Relaxed structures from a DFT study of gaseous AlCl2(NHtBu); name: (tert-butylamido)dichloroaluminium

They can include metastable forms and fragments. An ion may have rearranged or come apart. Learned potentials proposed many of the starting structures.

The cation of AlCl2(NHtBu) (1 Al, 4 C, 2 Cl, 10 H and 1 N atoms, charge +1, doublet), relaxed in ωB97X-D3(BJ):
18
pbc="F F F"
Al 0.506 2.379 0.325
Cl 1.035 3.166 -1.481
Cl 0.879 2.917 2.255
C 1.291 -0.228 0.332
C -0.199 -0.342 -0.008
C -0.41 -0.682 -1.513
C -0.932 -1.356 0.884
N -0.769 0.975 0.17
H 1.829 -1.158 0.1
H 1.449 -0.013 1.401
H 1.796 0.539 -0.298
H 0.098 0.043 -2.164
H 0.019 -1.681 -1.686
H -1.48 -0.713 -1.767
H -0.496 -2.352 0.722
H -0.826 -1.097 1.947
H -2.002 -1.408 0.63
H -1.789 1.01 0.154

The anion of AlCl2(NHtBu) (1 Al, 4 C, 2 Cl, 10 H and 1 N atoms, charge -1, doublet), relaxed in ωB97X-D3(BJ):
18
pbc="F F F"
Al 2.037 1.642 -0.365
Cl 2.891 2.081 -2.36
Cl 3.45 0.286 0.702
C 0.088 -1.554 -0.058
C -0.373 -0.084 0.03
C -0.3 0.375 1.493
C -1.83 0.017 -0.455
N 0.477 0.778 -0.777
H -0.543 -2.224 0.556
H 1.132 -1.635 0.279
H 0.043 -1.903 -1.104
H 0.732 0.302 1.87
H -0.947 -0.247 2.135
H -0.62 1.426 1.578
H -2.505 -0.628 0.136
H -1.905 -0.292 -1.512
H -2.181 1.059 -0.381
H 0.352 0.601 -1.766
